Relaxed surfaces of La2TlO2 (I4/mmm)

Miller indices refer to the conventional cell with roughly a = 4.1 Å, c = 14.0 Å. A slab's termination, or an adsorbate's site, needn't be the most stable one. Unless it was free, the lattice is the bulk crystal's, which may come from another functional.

A (103) slab (16 La, 16 O and 8 Tl atoms), relaxed in r2SCAN:
40
Lattice="8.2432 0 0 2.0569 9.3128 0 0 0 26.4283" pbc="T T F"
O 2.062 2.478 7.84
O 6.184 2.478 7.84
La 4.123 3.374 8.481
La 8.244 3.374 8.481
La 2.063 0.284 8.675
La 6.184 0.284 8.675
Tl 2.061 6.447 8.812
Tl 6.183 6.447 8.812
O 4.125 1.178 9.35
O 8.247 1.178 9.35
O 4.121 9.275 10.968
O 8.242 9.275 10.968
Tl 2.061 3.961 11.423
Tl 6.183 3.961 11.423
La 4.122 6.958 11.66
La 8.244 6.958 11.66
La 4.124 0.832 11.766
La 8.246 0.832 11.766
O 2.06 7.888 12.482
O 6.182 7.888 12.482
O 4.123 6.369 13.947
O 8.245 6.369 13.947
La 4.124 4.113 14.662
La 8.246 4.113 14.662
La 2.061 7.3 14.768
La 6.183 7.3 14.768
Tl 2.066 0.984 15.005
Tl 6.187 0.984 15.005
O 2.063 4.982 15.46
O 6.185 4.982 15.46
O 4.123 3.767 17.078
O 8.245 3.767 17.078
Tl 4.122 7.811 17.616
Tl 8.244 7.811 17.616
La 2.064 4.661 17.753
La 6.186 4.661 17.753
La 4.126 1.571 17.948
La 8.247 1.571 17.948
O 2.064 2.467 18.588
O 6.186 2.467 18.588

A (103) slab (24 La, 24 O and 12 Tl atoms), relaxed in r2SCAN:
60
Lattice="8.2432 0 0 2.0569 9.3128 0 0 0 32.593" pbc="T T F"
O 2.064 2.491 7.835
O 6.186 2.491 7.835
La 4.124 3.384 8.479
La 8.246 3.384 8.479
La 2.064 0.288 8.653
La 6.185 0.288 8.653
Tl 2.064 6.45 8.806
Tl 6.185 6.45 8.806
O 4.127 1.181 9.327
O 8.248 1.181 9.327
O 4.122 9.264 10.941
O 8.244 9.264 10.941
Tl 2.063 3.944 11.452
Tl 6.184 3.944 11.452
La 4.125 0.831 11.742
La 8.247 0.831 11.742
La 4.124 6.965 11.675
La 8.245 6.965 11.675
O 2.061 7.886 12.485
O 6.183 7.886 12.485
O 4.124 6.429 13.988
O 8.245 6.429 13.988
La 4.124 4.176 14.728
La 8.246 4.176 14.728
Tl 2.065 1.057 14.822
Tl 6.187 1.057 14.822
La 2.063 7.334 14.789
La 6.185 7.334 14.789
O 2.064 5.054 15.517
O 6.186 5.054 15.517
O 4.125 3.732 17.076
O 8.247 3.732 17.076
La 4.126 1.451 17.804
La 8.248 1.451 17.804
Tl 4.124 7.728 17.771
Tl 8.245 7.728 17.771
La 2.064 4.609 17.865
La 6.186 4.609 17.865
O 2.065 2.356 18.605
O 6.187 2.356 18.605
O 4.128 0.899 20.108
O 8.249 0.899 20.108
La 2.065 1.82 20.918
La 6.187 1.82 20.918
La 2.064 7.955 20.851
La 6.185 7.955 20.851
Tl 4.126 4.841 21.141
Tl 8.248 4.841 21.141
O 4.124 8.834 21.653
O 8.245 8.834 21.653
O 2.062 7.604 23.266
O 6.184 7.604 23.266
Tl 4.125 2.335 23.787
Tl 8.247 2.335 23.787
La 4.125 8.498 23.941
La 8.247 8.498 23.941
La 2.065 5.401 24.114
La 6.187 5.401 24.114
O 4.125 6.294 24.758
O 8.247 6.294 24.758

A (101) slab (24 La, 24 O and 12 Tl atoms, net moment 2.7 μB), relaxed in r2SCAN:
60
Lattice="8.2432 0 0 4.119 14.5263 0 0 0 27.4967" pbc="T T F"
La 2.042 3.643 8.67
O 4.181 4.519 8.651
O 8.163 4.525 8.668
Tl 0.334 0.734 8.829
La 6.177 3.355 8.907
O 6.161 10.969 8.881
O 10.286 10.997 8.9
Tl 3.695 0.758 8.961
La 4.104 10.042 9.272
La 8.224 10.048 9.263
La 10.286 12.858 10.402
La 4.15 5.914 10.547
La 6.159 12.757 10.454
La 8.199 5.912 10.576
O 6.174 4.702 10.739
O 2.052 4.773 10.657
O 4.076 11.717 10.774
O 8.252 11.716 10.784
Tl 8.036 1.244 11.754
Tl 4.448 1.277 11.781
Tl 6.177 8.491 11.849
Tl 10.283 8.483 11.78
O 4.095 5.115 12.732
O 10.29 12.348 12.731
O 8.259 5.126 12.78
O 6.176 12.368 12.777
La 2.062 3.957 12.987
La 6.176 3.986 13.052
La 4.107 11.196 13.141
La 8.236 11.181 13.135
La 4.119 6.785 14.445
La 6.178 14.117 14.361
La 10.307 14.101 14.356
La 8.233 6.814 14.509
O 2.036 5.646 14.717
O 8.238 12.929 14.72
O 6.2 5.656 14.765
O 4.124 12.95 14.766
Tl 4.118 2.281 15.648
Tl 8.256 2.289 15.717
Tl 5.847 9.494 15.716
Tl 10.502 9.528 15.743
O 6.162 13.582 16.713
O 10.338 13.581 16.723
O 8.243 5.998 16.84
O 4.121 6.069 16.758
La 2.095 4.859 16.92
La 6.145 4.858 16.949
La 8.255 12.541 17.043
La 4.128 12.44 17.095
La 2.071 0.724 18.233
La 6.191 0.73 18.225
Tl 6.6 10.014 18.536
La 4.118 7.417 18.59
O 4.128 14.3 18.597
O 8.253 14.329 18.615
Tl 9.961 10.038 18.668
O 2.132 6.246 18.828
O 6.114 6.253 18.845
La 8.253 7.128 18.827

A (101) slab (24 La, 24 O and 12 Tl atoms, net moment 0.1 μB), relaxed in r2SCAN:
60
Lattice="8.2432 0 0 4.119 14.5263 0 0 0 27.4967" pbc="T T F"
La 2.058 3.476 8.749
O 4.176 4.411 8.7
O 8.184 4.404 8.701
Tl 0.322 0.611 8.793
Tl 3.784 0.606 8.796
O 6.173 10.934 8.925
O 10.299 10.99 8.899
La 6.181 3.248 8.958
La 4.102 10.03 9.269
La 8.251 10.036 9.26
La 10.297 12.842 10.415
La 4.137 5.854 10.533
La 8.222 5.855 10.536
La 6.175 12.756 10.469
O 2.055 4.713 10.683
O 6.179 4.693 10.755
O 4.096 11.672 10.801
O 8.258 11.67 10.813
Tl 8.033 1.239 11.732
Tl 4.34 1.252 11.721
Tl 10.275 8.445 11.775
Tl 6.198 8.462 11.802
O 4.108 5.106 12.75
O 8.249 5.135 12.768
O 6.179 12.317 12.786
O 10.297 12.335 12.751
La 2.05 3.952 13.002
La 6.185 3.963 13.05
La 4.101 11.177 13.174
La 8.253 11.178 13.173
La 6.161 14.119 14.324
La 10.313 14.121 14.322
La 4.109 6.808 14.447
La 8.245 6.82 14.494
O 2.045 5.637 14.729
O 6.187 5.665 14.746
O 4.117 12.963 14.745
O 8.235 12.981 14.71
Tl 4.096 2.31 15.695
Tl 8.263 2.327 15.722
Tl 5.955 9.519 15.776
Tl 10.505 9.533 15.764
O 4.116 6.079 16.742
O 6.155 13.628 16.684
O 10.318 13.626 16.696
O 8.24 6.059 16.814
La 2.073 4.916 16.961
La 6.158 4.918 16.964
La 8.239 12.541 17.028
La 4.116 12.456 17.081
La 2.044 0.735 18.237
La 6.192 0.742 18.227
La 4.114 7.524 18.539
O 4.115 14.308 18.598
O 8.241 14.364 18.572
La 8.237 7.296 18.748
Tl 6.511 10.166 18.701
Tl 9.973 10.16 18.704
O 2.11 6.367 18.796
O 6.119 6.361 18.797

A (107) slab (24 La, 24 O and 12 Tl atoms), relaxed in r2SCAN:
60
Lattice="8.2432 0 0 2.0517 16.0189 0 0 0 25.8523" pbc="T T F"
La 4.128 0.654 7.952
La 8.249 0.654 7.952
O 4.127 2.888 8.255
O 8.249 2.888 8.255
O 2.065 0.955 8.84
O 6.187 0.955 8.84
Tl 4.12 9.603 8.769
Tl 8.241 9.603 8.769
La 2.066 3.355 9.296
La 6.188 3.355 9.296
O 2.059 14.961 9.527
O 6.18 14.961 9.527
La 2.058 12.571 9.595
La 6.179 12.571 9.595
Tl 4.123 6.237 10.21
Tl 8.245 6.237 10.21
O 4.116 13.103 10.542
O 8.238 13.103 10.542
La 4.118 15.503 10.818
La 8.24 15.503 10.818
La 2.059 8.847 11.428
La 6.181 8.847 11.428
O 2.059 11.283 11.505
O 6.181 11.283 11.505
Tl 4.126 2.172 12.125
Tl 8.248 2.172 12.125
O 4.122 9.469 12.46
O 8.244 9.469 12.46
La 4.119 11.838 12.623
La 8.24 11.838 12.623
La 2.062 5.158 13.229
La 6.184 5.158 13.229
O 2.059 7.527 13.392
O 6.181 7.527 13.392
Tl 2.055 14.825 13.728
Tl 6.177 14.825 13.728
O 4.122 5.713 14.347
O 8.244 5.713 14.347
La 4.122 8.15 14.424
La 8.243 8.15 14.424
La 2.063 1.493 15.034
La 6.185 1.493 15.034
O 2.065 3.893 15.31
O 6.186 3.893 15.31
Tl 2.058 10.759 15.643
Tl 6.18 10.759 15.643
O 4.122 2.036 16.326
O 8.244 2.036 16.326
La 4.123 4.425 16.257
La 8.245 4.425 16.257
La 4.115 13.641 16.556
La 8.237 13.641 16.556
O 2.064 0.023 17.012
O 6.186 0.023 17.012
Tl 2.061 7.393 17.083
Tl 6.183 7.393 17.083
O 2.054 14.108 17.597
O 6.176 14.108 17.597
La 4.123 0.323 17.9
La 8.245 0.323 17.9

A (107) slab (24 La, 24 O and 12 Tl atoms), relaxed in r2SCAN:
60
Lattice="8.2432 0 0 2.0517 16.0189 0 0 0 25.8523" pbc="T T F"
La 4.127 0.622 7.914
La 8.249 0.622 7.914
O 4.128 2.856 8.276
O 8.249 2.856 8.276
O 2.067 0.938 8.831
O 6.189 0.938 8.831
Tl 4.121 9.397 8.764
Tl 8.242 9.397 8.764
La 2.067 3.306 9.312
La 6.189 3.306 9.312
O 2.058 14.934 9.495
O 6.179 14.934 9.495
La 2.059 12.564 9.585
La 6.181 12.564 9.585
Tl 4.125 6.366 9.995
Tl 8.247 6.366 9.995
O 4.12 13.075 10.52
O 8.241 13.075 10.52
La 4.119 15.493 10.8
La 8.241 15.493 10.8
La 2.059 8.902 11.454
La 6.181 8.902 11.454
O 2.06 11.302 11.539
O 6.181 11.302 11.539
Tl 4.125 2.124 12.176
Tl 8.247 2.124 12.176
O 4.124 9.498 12.508
O 8.245 9.498 12.508
La 4.121 11.901 12.629
La 8.242 11.901 12.629
La 2.06 5.095 13.223
La 6.182 5.095 13.223
O 2.058 7.499 13.344
O 6.179 7.499 13.344
Tl 2.056 14.872 13.676
Tl 6.178 14.872 13.676
O 4.121 5.694 14.313
O 8.243 5.694 14.313
La 4.122 8.094 14.398
La 8.244 8.094 14.398
La 2.062 1.503 15.052
La 6.184 1.503 15.052
O 2.061 3.921 15.332
O 6.183 3.921 15.332
Tl 2.056 10.63 15.857
Tl 6.178 10.63 15.857
La 4.122 4.432 16.268
La 8.243 4.432 16.268
O 4.123 2.062 16.357
O 8.245 2.062 16.357
La 4.114 13.691 16.541
La 8.236 13.691 16.541
O 2.062 0.039 17.021
O 6.184 0.039 17.021
Tl 2.06 7.599 17.088
Tl 6.182 7.599 17.088
O 2.053 14.14 17.576
O 6.175 14.14 17.576
La 4.124 0.355 17.938
La 8.245 0.355 17.938

A (219) slab (36 La, 36 O and 18 Tl atoms), relaxed in r2SCAN:
90
Lattice="12.6077 0 0 -3.1664 15.8363 0 0 0 25.7138" pbc="T T F"
O 2.32 0.853 7.901
O 7.041 8.771 7.901
La 0.007 1.113 8.151
La 4.728 9.031 8.151
Tl 9.82 3.963 8.251
La 7.332 6.558 8.296
Tl 1.933 11.882 8.251
La -0.555 14.476 8.296
O 5.12 6.801 8.409
O -2.767 14.719 8.409
O 2.83 4.585 9.055
O 7.55 12.503 9.055
La 3.284 2.382 9.347
La 8.004 10.3 9.347
La 0.559 4.965 9.356
Tl 10.472 7.512 9.447
La 5.279 12.883 9.356
Tl 2.585 15.43 9.447
O 0.907 2.627 9.619
O 5.627 10.545 9.619
O 11.465 0.64 10.097
O 3.578 8.558 10.097
La 3.938 6.158 10.338
La 8.658 14.076 10.338
Tl 6.655 3.681 10.374
Tl -1.232 11.599 10.374
La 9.11 1.021 10.468
La 1.223 8.939 10.468
O 1.56 6.584 10.706
O 6.28 14.502 10.706
O -0.374 4.487 11.427
O 4.346 12.405 11.427
Tl 7.283 7.537 11.564
Tl -0.604 15.456 11.564
La -0.1 2.129 11.734
La 9.866 4.852 11.668
La 4.621 10.047 11.734
La 1.978 12.77 11.668
O 10.176 2.487 11.97
O 2.289 10.405 11.97
O 8.112 0.527 12.528
O 0.225 8.445 12.528
La 5.761 0.831 12.831
La 10.482 8.749 12.831
Tl 3.177 3.47 12.857
La 0.592 6.109 12.882
Tl 7.897 11.388 12.857
La 5.313 14.027 12.882
O 10.848 6.414 13.186
O 2.961 14.332 13.186
O 8.785 4.454 13.743
O 0.898 12.372 13.743
La 9.095 2.088 14.045
La 6.453 4.812 13.979
La 1.208 10.007 14.045
La -1.434 12.73 13.979
Tl 3.791 7.321 14.15
Tl 8.511 15.24 14.15
O 6.728 2.453 14.287
O -1.16 10.372 14.287
O 4.793 0.357 15.008
O 9.514 8.275 15.008
La 9.851 5.919 15.245
La 1.964 13.838 15.245
Tl -0.302 3.26 15.339
Tl 4.419 11.178 15.339
La 2.416 0.783 15.375
La 7.136 8.701 15.375
O 7.496 6.3 15.617
O -0.391 14.219 15.617
O 5.447 4.314 16.095
O -2.44 12.232 16.095
Tl 0.602 7.347 16.266
Tl 5.323 15.265 16.266
La 5.795 1.975 16.357
La 3.07 4.558 16.367
La 10.515 9.894 16.357
La 7.79 12.476 16.367
O 3.524 2.356 16.659
O 8.244 10.274 16.659
O 1.233 0.14 17.305
O 5.954 8.058 17.305
La 11.629 0.383 17.418
La 3.742 8.301 17.418
Tl 9.141 2.977 17.463
Tl 1.254 10.895 17.463
La 6.346 5.828 17.563
La -1.541 13.746 17.563
O 4.033 6.088 17.813
O 8.754 14.006 17.813

A (215) slab (28 La, 28 O and 14 Tl atoms), relaxed in r2SCAN:
70
Lattice="9.5373 0 0 0.6302 16.1428 0 0 0 25.851" pbc="T T F"
O 4.767 7.902 7.974
O 9.851 15.973 7.974
La 7.143 0.554 8.109
La 2.69 8.625 8.109
Tl 2.061 5.155 8.597
Tl 7.145 13.226 8.597
La 0.933 1.67 8.848
O 8.248 2.292 8.76
La 6.017 9.742 8.848
O 3.795 10.364 8.76
La 5.325 6.09 9.336
La 0.872 14.161 9.336
O 7.394 5.282 9.564
O 2.94 13.354 9.564
Tl 4.345 2.609 9.677
Tl 9.429 10.68 9.677
O 6.589 7.915 10.195
O 2.136 15.986 10.195
La 8.781 6.931 10.353
La 4.327 15.002 10.353
La 7.843 3.379 10.79
La 3.389 11.45 10.79
O 0.532 2.42 11.007
O 5.616 10.491 11.007
Tl 2.777 7.642 11.339
Tl 7.86 15.714 11.339
O 9.225 5.105 11.759
O 4.771 13.177 11.759
La 1.874 4.19 11.908
La 6.957 12.262 11.908
La 1.02 0.577 12.42
La 6.104 8.648 12.42
O 8.337 7.781 12.52
O 3.883 15.853 12.52
Tl 5.338 5.057 12.925
Tl 0.884 13.128 12.925
O 2.339 2.332 13.331
O 7.423 10.403 13.331
La 4.572 1.465 13.431
La 9.655 9.536 13.431
La 8.802 5.923 13.943
La 4.349 13.994 13.943
O 1.451 5.008 14.092
O 6.535 13.079 14.092
Tl 7.899 2.471 14.512
Tl 3.446 10.542 14.512
O 0.606 7.694 14.844
O 5.69 15.765 14.844
La 2.833 6.734 15.061
La 7.917 14.806 15.061
La 1.895 3.183 15.498
La 6.979 11.254 15.498
O 4.087 2.198 15.656
O 9.17 10.27 15.656
Tl 6.331 7.504 16.174
Tl 1.877 15.576 16.174
O 3.282 4.831 16.287
O 8.366 12.902 16.287
La 5.351 4.023 16.515
La 0.897 12.095 16.515
La 4.659 0.371 17.003
La 9.742 8.443 17.003
O 2.427 7.821 17.091
O 7.511 15.892 17.091
Tl 8.615 4.959 17.254
Tl 4.161 13.03 17.254
La 7.986 1.488 17.742
La 3.533 9.559 17.742
O 5.909 2.212 17.877
O 1.456 10.283 17.877

A (102) slab (24 La, 24 O and 12 Tl atoms, net moment 1.3 μB), relaxed in r2SCAN with the first 26 atoms held:
60
Lattice="8.2432 0 0 -0.0052 16.1857 0 0 0 26.2811" pbc="T T F"
O 0.001 1.947 11.367
O 4.123 1.947 11.367
O -0.001 10.04 11.367
O 4.12 10.04 11.367
Tl -0.003 14.087 11.367
Tl 4.119 14.087 11.367
La 2.059 11.067 11.975
La 6.181 11.067 11.975
La 0 7.964 12.533
La 4.122 7.964 12.533
O 2.063 0.898 13.141
O 6.185 0.898 13.141
Tl 2.062 4.944 13.141
Tl 6.184 4.944 13.141
O 2.061 8.991 13.141
O 6.182 8.991 13.141
La 0.003 1.924 13.748
La 4.124 1.924 13.748
La 2.059 15.007 14.307
La 6.181 15.007 14.307
O 0.001 7.941 14.914
O 4.123 7.941 14.914
Tl 0 11.987 14.914
Tl 4.122 11.987 14.914
O -0.001 16.034 14.914
O 4.12 16.034 14.914
O 0.041 11.487 7.563
O 4.078 11.491 7.565
La 6.182 12.422 7.869
La 2.059 12.542 8.034
Tl 4.371 15.187 8.587
Tl 7.997 15.194 8.58
La 0.011 9.692 9.07
La 4.109 9.693 9.073
O 6.184 10.782 9.446
O 2.06 10.813 9.507
O 2.062 3.041 9.687
O 6.185 3.088 9.697
Tl 2.064 6.899 9.828
Tl 6.181 6.904 9.823
La 0.006 3.991 10.164
La 4.117 3.99 10.164
La 2.063 0.976 10.739
La 6.187 1.019 10.764
La 2.08 8.94 15.479
La 6.168 8.94 15.48
La 0.002 5.913 16.116
La 4.124 5.902 16.119
Tl 2.057 2.891 16.587
Tl 6.189 2.89 16.586
O 2.068 6.879 16.597
O 6.18 6.878 16.598
O 2.053 15.15 16.736
O 6.188 15.149 16.735
La -0.001 16.14 17.237
La 4.121 16.137 17.221
La 2.093 13.115 17.732
La 6.15 13.115 17.735
O -0.001 13.96 18.293
O 4.12 14.008 18.377

A (102) slab (24 La, 24 O and 12 Tl atoms, net moment 0.6 μB), relaxed in r2SCAN with the first 26 atoms held:
60
Lattice="8.2432 0 0 -0.0052 16.1857 0 0 0 26.2811" pbc="T T F"
O 0.001 1.947 11.367
O 4.123 1.947 11.367
O -0.001 10.04 11.367
O 4.12 10.04 11.367
Tl -0.003 14.087 11.367
Tl 4.119 14.087 11.367
La 2.059 11.067 11.975
La 6.181 11.067 11.975
La 0 7.964 12.533
La 4.122 7.964 12.533
O 2.063 0.898 13.141
O 6.185 0.898 13.141
Tl 2.062 4.944 13.141
Tl 6.184 4.944 13.141
O 2.061 8.991 13.141
O 6.182 8.991 13.141
La 0.003 1.924 13.748
La 4.124 1.924 13.748
La 2.059 15.007 14.307
La 6.181 15.007 14.307
O 0.001 7.941 14.914
O 4.123 7.941 14.914
Tl 0 11.987 14.914
Tl 4.122 11.987 14.914
O -0.001 16.034 14.914
O 4.12 16.034 14.914
O 0.03 11.525 7.595
O 4.085 11.527 7.596
La 6.179 12.475 7.933
La 2.058 12.568 8.057
Tl 4.309 15.248 8.56
Tl 8.046 15.248 8.555
La 0.007 9.707 9.07
La 4.109 9.707 9.073
O 2.059 10.815 9.515
O 6.182 10.791 9.468
O 2.062 3.039 9.685
O 6.184 3.076 9.691
Tl 2.06 6.9 9.838
Tl 6.184 6.904 9.836
La 0.004 3.978 10.156
La 4.118 3.978 10.156
La 2.063 0.968 10.735
La 6.185 1.002 10.76
La 2.073 8.938 15.48
La 6.174 8.939 15.481
La 0.002 5.91 16.111
La 4.124 5.902 16.113
Tl 2.054 2.88 16.591
Tl 6.191 2.88 16.589
O 2.066 6.877 16.595
O 6.182 6.876 16.595
O 2.055 15.137 16.737
O 6.185 15.136 16.737
La -0.001 16.133 17.235
La 4.121 16.132 17.225
La 2.08 13.107 17.74
La 6.162 13.107 17.742
O -0.001 13.963 18.314
O 4.12 13.992 18.366

A (102) slab (24 La, 24 O and 12 Tl atoms), relaxed in r2SCAN with the first 26 atoms held:
60
Lattice="8.2432 0 0 -0.0052 16.1857 0 0 0 26.2811" pbc="T T F"
O 0.001 7.941 11.367
O 4.123 7.941 11.367
Tl 0 11.987 11.367
Tl 4.122 11.987 11.367
O -0.001 16.034 11.367
O 4.12 16.034 11.367
La 2.062 8.968 11.975
La 6.184 8.968 11.975
La 0.003 5.865 12.533
La 4.124 5.865 12.533
Tl 2.065 2.845 13.141
Tl 6.186 2.845 13.141
O 2.063 6.892 13.141
O 6.185 6.892 13.141
O 2.061 14.984 13.141
O 6.182 14.984 13.141
La 0 16.011 13.748
La 4.122 16.011 13.748
La 2.062 12.908 14.307
La 6.184 12.908 14.307
O 0.004 5.842 14.914
O 4.126 5.842 14.914
Tl 0.003 9.888 14.914
Tl 4.124 9.888 14.914
O 0.001 13.935 14.914
O 4.123 13.935 14.914
O 0 9.773 7.856
O 4.121 9.895 7.85
La 2.033 10.767 8.364
La 6.209 10.766 8.361
Tl -0.003 13.525 8.423
La 0 7.751 9.059
La 4.121 7.796 9.056
O 2.065 8.814 9.547
O 6.183 8.815 9.548
O 2.078 0.97 9.709
O 6.172 0.971 9.707
Tl 2.086 4.893 9.725
Tl 6.164 4.893 9.729
La 0.002 1.892 10.144
La 4.124 1.92 10.201
La 2.052 15.072 10.757
La 6.189 15.075 10.758
La 2.058 6.829 15.517
La 6.193 6.831 15.518
La 0.005 3.823 16.149
La 4.127 3.8 16.101
Tl 2.082 0.825 16.524
Tl 6.169 0.824 16.527
O 2.076 4.749 16.581
O 6.175 4.749 16.581
O 2.062 13.084 16.736
O 6.183 13.085 16.736
La 0.003 14.15 17.222
La 4.125 14.112 17.225
Tl 0.006 8.437 17.84
La 2.042 11.167 17.981
La 6.208 11.167 17.979
O 4.125 12.069 18.474
O 0.003 12.164 18.47

A (001) slab (16 La, 16 O and 8 Tl atoms, net moment 1.2 μB), relaxed in r2SCAN:
40
Lattice="5.827 0 0 0 11.6613 0 0 0 29.5693" pbc="T T F"
Tl 0 0.335 8.059
Tl 2.913 2.59 8.058
La 0 8.847 10.147
La 2.913 0.058 10.217
La 0 2.868 10.221
La 2.913 5.723 10.152
O 1.458 7.288 11.065
O 4.369 7.288 11.065
O 1.45 4.385 11.295
O 4.377 4.385 11.295
O 1.461 10.194 11.281
O 4.366 10.194 11.281
O 1.454 1.455 11.405
O 4.373 1.455 11.405
La 0 5.905 12.5
La 2.913 8.677 12.494
La 2.913 2.959 12.611
La 0 11.613 12.612
Tl 0 3.016 14.785
Tl 2.913 5.909 14.785
Tl 0 8.675 14.785
Tl 2.913 11.556 14.785
La 2.913 2.959 16.958
La 0 11.613 16.957
La 0 5.905 17.069
La 2.913 8.677 17.076
O 1.454 1.455 18.164
O 4.373 1.455 18.164
O 1.45 4.385 18.275
O 4.377 4.385 18.275
O 1.461 10.194 18.289
O 4.366 10.194 18.289
O 1.458 7.288 18.504
O 4.369 7.288 18.504
La 0 2.868 19.348
La 2.913 0.058 19.353
La 2.913 5.723 19.417
La 0 8.847 19.422
Tl 0 0.335 21.51
Tl 2.913 2.59 21.511

A (105) slab (20 La, 20 O and 10 Tl atoms), relaxed in r2SCAN with the first 18 atoms held:
50
Lattice="8.2432 0 0 -2.0673 12.437 0 0 0 26.6034" pbc="T T F"
La 2.057 11.64 11.693
La 6.178 11.64 11.693
O 2.058 9.265 11.859
O 6.18 9.265 11.859
Tl 2.062 2.193 12.436
Tl 6.184 2.193 12.436
O -0.001 7.558 13.013
O 4.12 7.558 13.013
La 0 5.182 13.179
La 4.122 5.182 13.179
La 2.059 8.226 14.001
La 6.181 8.226 14.001
O 2.061 5.85 14.167
O 6.182 5.85 14.167
Tl -0.003 11.215 14.744
Tl 4.119 11.215 14.744
O 0.001 4.143 15.321
O 4.123 4.143 15.321
Tl 6.306 8.368 8.131
Tl 0.141 6.086 8.297
O 6.193 1.836 8.431
O 2.058 1.856 8.45
La -0.04 12.034 8.589
La 4.157 12.022 8.591
O 4.125 0.068 9.37
La 4.129 2.496 9.368
La -0.012 2.572 9.366
O 0.002 0.153 9.461
Tl 5.83 5.581 9.909
Tl 2.236 5.474 10.327
O -0.001 10.917 10.626
O 4.113 10.9 10.615
La 4.122 8.539 10.912
La 0.002 8.577 10.945
La -0.004 1.781 15.399
La 4.128 1.778 15.38
La 2.068 4.841 16.228
La 6.178 4.841 16.227
O 2.063 2.454 16.58
O 6.184 2.455 16.601
Tl -0.029 7.793 16.93
Tl 4.147 7.74 16.976
O -0.006 0.63 17.635
O 4.13 0.592 17.568
La 2.059 10.602 17.686
La 6.175 10.627 17.697
La 2.085 1.112 18.456
La 6.163 1.123 18.484
O 0.002 11.281 18.575
O 4.11 11.297 18.58

A (217) slab (32 La, 32 O and 16 Tl atoms), relaxed in r2SCAN with the first 30 atoms held:
80
Lattice="9.5373 0 0 1.7868 18.3503 0 0 0 26.4565" pbc="T T F"
La 7.651 8.517 11.404
La 8.545 17.692 11.404
O 8.967 6.537 11.538
O 9.86 15.712 11.538
Tl 3.306 0.603 11.876
Tl 4.199 9.778 11.876
O 8.076 3.845 12.214
O 8.969 13.02 12.214
La 9.391 1.865 12.349
La 10.285 11.04 12.349
La 5.869 3.133 12.756
La 6.762 12.308 12.756
O 7.185 1.152 12.89
O 8.078 10.328 12.89
Tl 2.417 4.394 13.228
Tl 3.31 13.569 13.228
O 7.187 7.635 13.566
O 8.08 16.811 13.566
La 8.502 5.655 13.701
La 9.396 14.83 13.701
La 4.98 6.923 14.108
La 5.874 16.098 14.108
O 6.296 4.943 14.242
O 7.189 14.118 14.242
Tl 1.528 8.185 14.58
Tl 2.422 17.36 14.58
O 5.404 2.251 14.918
O 6.298 11.426 14.918
La 6.72 0.271 15.053
La 7.613 9.446 15.053
Tl 8.142 16.72 8.134
O 2.027 1.725 8.2
O 3.059 10.871 8.272
La 5.094 18.237 8.438
La 4.278 9.045 8.58
La 9.393 0.879 8.738
La 10.419 10.137 8.753
O 2.24 8.288 8.858
O 3.082 17.467 8.875
Tl 5.886 2.11 9.306
Tl 6.811 11.38 9.295
O 1.11 5.321 9.548
La 2.438 3.478 9.629
O 2.118 14.479 9.631
La 3.435 12.686 9.711
La 8.489 4.702 10.101
La 9.449 13.951 10.073
O 9.776 2.721 10.158
O 1.205 11.887 10.174
Tl 6.057 15.135 10.281
Tl 5.076 6.033 10.536
O 8.978 0.054 10.847
O 9.839 9.203 10.776
La 1.655 7.158 10.851
La 2.568 16.37 10.873
La 3.16 1.593 15.583
La 4.072 10.805 15.606
O 6.287 17.908 15.609
O 5.426 8.76 15.68
Tl 10.189 11.93 15.92
Tl 9.208 2.827 16.175
O 4.523 6.076 16.282
O 5.489 15.242 16.298
La 5.816 4.012 16.384
La 6.776 13.261 16.356
La 2.292 5.277 16.745
O 3.609 3.485 16.826
La 3.289 14.485 16.828
O 4.618 12.642 16.908
Tl 8.454 6.583 17.162
Tl 9.379 15.854 17.15
O 2.645 0.496 17.581
O 3.487 9.675 17.599
La 4.846 7.826 17.704
La 5.872 17.084 17.718
La 1.45 8.918 17.876
La 2.421 18.076 18.019
O 2.669 7.092 18.184
Tl 7.123 1.242 18.322
O 3.701 16.238 18.256

A (001) slab (16 La, 16 O and 8 Tl atoms, net moment 1 μB), relaxed in r2SCAN with the first 16 atoms held:
40
Lattice="8.2432 0 0 0.0052 8.2432 0 0 0 27.2798" pbc="T T F"
Tl 0 0 12.495
Tl 4.122 0 12.495
Tl 0.003 4.122 12.495
Tl 4.124 4.122 12.495
La 2.062 2.061 14.785
La 6.184 2.061 14.785
La 2.065 6.182 14.785
La 6.186 6.182 14.785
O 2.061 0 15.977
O 6.182 0 15.977
O 0.001 2.061 15.977
O 4.123 2.061 15.977
O 2.063 4.122 15.977
O 6.185 4.122 15.977
O 0.004 6.182 15.977
O 4.126 6.182 15.977
La 0.021 4.143 7.948
La 4.108 4.144 7.95
La 0.021 8.232 7.985
La 4.109 8.229 7.977
O 6.187 4.129 8.924
O 6.184 0.002 9.029
O 0.005 2.061 8.976
O 4.121 2.061 8.971
O 2.064 4.122 8.978
O 4.129 6.194 9.029
O 8.243 6.19 9.027
O 2.066 0.006 9.08
La 2.065 2.114 10.338
La 6.182 2.114 10.308
La 6.188 6.135 10.338
La 2.067 6.137 10.356
La 8.239 0.004 17.064
La 0.016 4.128 17.137
La 4.101 4.143 17.138
La 4.12 8.227 17.161
Tl 1.958 1.805 19.314
Tl 6.447 6.282 19.312
Tl 1.744 6.493 19.271
Tl 7.668 0.574 20.381

A (001) slab (16 La, 16 O and 8 Tl atoms, net moment 0.2 μB), relaxed in r2SCAN with the first 16 atoms held:
40
Lattice="8.2432 0 0 0.0052 8.2432 0 0 0 27.2798" pbc="T T F"
Tl 0 0 12.495
Tl 4.122 0 12.495
Tl 0.003 4.122 12.495
Tl 4.124 4.122 12.495
La 2.062 2.061 14.785
La 6.184 2.061 14.785
La 2.065 6.182 14.785
La 6.186 6.182 14.785
O 2.061 0 15.977
O 6.182 0 15.977
O 0.001 2.061 15.977
O 4.123 2.061 15.977
O 2.063 4.122 15.977
O 6.185 4.122 15.977
O 0.004 6.182 15.977
O 4.126 6.182 15.977
La 0.002 -0.001 7.989
La 4.123 -0.001 7.953
La 4.122 4.122 7.981
La 8.243 4.121 7.954
O 4.122 2.05 8.989
O 0.001 2.068 9.007
O 2.053 4.122 9.006
O 6.196 4.122 9.007
O 0.004 6.175 9.007
O 4.124 6.192 8.99
O 2.071 8.242 9.027
O 6.177 8.242 9.026
La 2.07 2.07 10.341
La 6.173 2.07 10.341
La 2.073 6.172 10.34
La 6.176 6.173 10.341
La 0.005 0.005 17.045
La 4.147 4.144 17.143
La 8.229 4.128 17.158
La 4.133 8.227 17.159
Tl 6.285 1.769 19.322
Tl 1.772 6.286 19.322
Tl 6.532 6.527 19.277
Tl 0.593 0.595 20.381
